Relaxed surfaces of LiCoO2 (R-3m)

Miller indices refer to the conventional cell with roughly a = 2.8 Å, c = 14.0 Å. A slab's termination, or an adsorbate's site, needn't be the most stable one. Unless it was free, the lattice is the bulk crystal's, which may come from another functional.

A (10-14) slab (7 Co, 7 Li and 14 O atoms), relaxed in r2SCAN+U:
28
Lattice="2.8073 0 0 0 5.6824 0 0 0 26.2032" pbc="T T F"
Li 1.404 1.585 7.093
O 0 3.078 7.063
Co 1.404 4.324 7.17
O 0 5.648 7.189
O 1.404 4.458 9.009
Co 0 0.071 9.098
Li 0 2.877 9.072
O 1.404 1.366 9.192
O 0 0.146 11.025
Co 1.404 1.452 11.103
Li 1.404 4.295 11.128
O 0 2.757 11.185
O 1.404 1.538 13.021
Li 0 0 13.102
Co 0 2.841 13.102
O 1.404 4.145 13.182
O 0 2.926 15.019
Li 1.404 1.388 15.075
Co 1.404 4.23 15.1
O 0 5.536 15.178
O 1.404 4.316 17.011
Li 0 2.805 17.131
Co 0 5.611 17.105
O 1.404 1.224 17.194
O 0 0.035 19.014
Co 1.404 1.358 19.033
O 0 2.604 19.141
Li 1.404 4.097 19.11

A (10-17) slab (14 Co, 14 Li and 28 O atoms), relaxed in r2SCAN+U:
56
Lattice="5.6145 0 0 -1.4036 7.3458 0 0 0 24.8723" pbc="T T F"
Li 4.212 6.996 7.185
O -0.022 5.8 7.539
O 2.83 5.801 7.541
Co 4.212 4.537 7.906
Co 1.404 4.57 7.877
O 0.014 3.317 8.122
O 2.794 3.327 8.132
Li 1.435 1.994 8.618
Li 4.173 1.988 8.619
O 0 0.42 9.018
O 2.808 0.427 9.082
Co 0.01 6.491 9.325
Co 2.798 6.49 9.326
O 1.402 5.217 9.607
O 4.213 5.215 9.62
Li 0.002 3.723 10.113
Li 2.805 3.736 10.128
O 1.403 2.295 10.623
O 4.212 2.295 10.62
Co 0 1.02 10.875
Co 2.807 1.016 10.887
O -0.002 7.089 11.156
O 2.81 7.088 11.157
Li 1.404 5.637 11.688
Li 4.211 5.636 11.681
O 0.001 4.182 12.171
O 2.806 4.174 12.151
Co 1.404 2.897 12.437
Co 4.211 2.899 12.435
O -0.001 1.614 12.702
O 2.808 1.622 12.721
Li 1.403 0.16 13.191
Li 4.211 0.159 13.185
O 1.401 6.054 13.715
O 4.213 6.053 13.716
Co 0 4.776 13.997
Co 2.807 4.78 13.985
O 4.212 3.501 14.249
O 1.403 3.501 14.252
Li 2.81 2.06 14.745
Li -0.002 2.073 14.759
O 1.402 0.581 15.252
O 4.212 0.579 15.265
Co 1.413 6.652 15.547
Co 4.201 6.651 15.547
O 2.807 5.369 15.79
O 0 5.376 15.854
Li 1.441 3.808 16.253
Li 4.179 3.802 16.255
O 2.82 2.469 16.74
O -0.014 2.479 16.751
Co 4.211 1.226 16.996
Co 1.403 1.259 16.966
O -1.381 7.342 17.333
O 1.38 7.341 17.331
Li -0.001 6.146 17.687

A (0001) slab (6 Co, 6 Li and 12 O atoms), relaxed in r2SCAN+U:
24
Lattice="2.8073 0 0 0 4.8623 0 0 0 28.0614" pbc="T T F"
Li 0 0.022 7.429
O 1.404 4.076 8.315
O 0 1.603 8.366
Co 0 3.229 9.341
Co 1.404 0.82 9.381
O 1.404 2.446 10.378
O 0 4.847 10.395
Li 0 1.615 11.705
Li 1.404 4.053 11.689
O 1.404 0.811 13.006
O 0 3.241 13.007
Co 0 0 14.031
Co 1.404 2.431 14.031
O 0 1.621 15.055
O 1.404 4.051 15.056
Li 1.404 0.809 16.373
Li 0 3.247 16.356
O 0 0.015 17.667
O 1.404 2.416 17.683
Co 0 1.633 18.72
Co 1.404 4.042 18.68
O 1.404 0.786 19.746
O 0 3.259 19.696
Li 0 4.84 20.632

A (1 0 -1 10) slab (9 Co, 9 Li and 18 O atoms), relaxed in r2SCAN+U:
36
Lattice="2.8073 0 0 0 9.3517 0 0 0 24.7328" pbc="T T F"
O 0 1.578 7.111
Co 1.404 0.432 7.604
Li 0 4.85 7.733
O 0 8.572 8.032
O 1.404 3.778 8.247
Co 0 2.534 8.712
Li 1.404 7.461 8.758
O 1.404 1.344 9.221
O 0 5.883 9.406
Co 1.404 4.67 9.941
Li 0 9.346 9.925
O 0 3.47 10.441
O 1.404 8.005 10.674
Co 0 6.788 11.134
Li 1.404 2.126 11.172
O 1.404 5.581 11.622
O 0 0.759 11.9
Li 0 4.213 12.366
Co 1.404 8.889 12.366
O 0 7.668 12.833
O 1.404 2.846 13.111
Co 0 1.639 13.598
Li 1.404 6.301 13.561
O 1.404 0.422 14.059
O 0 4.957 14.291
Co 1.404 3.757 14.791
Li 0 8.433 14.807
O 0 2.544 15.327
O 1.404 7.083 15.512
Li 1.404 0.966 15.974
Co 0 5.893 16.021
O 1.404 4.649 16.486
O 0 9.207 16.701
Li 0 3.577 16.999
Co 1.404 7.995 17.129
O 0 6.849 17.622
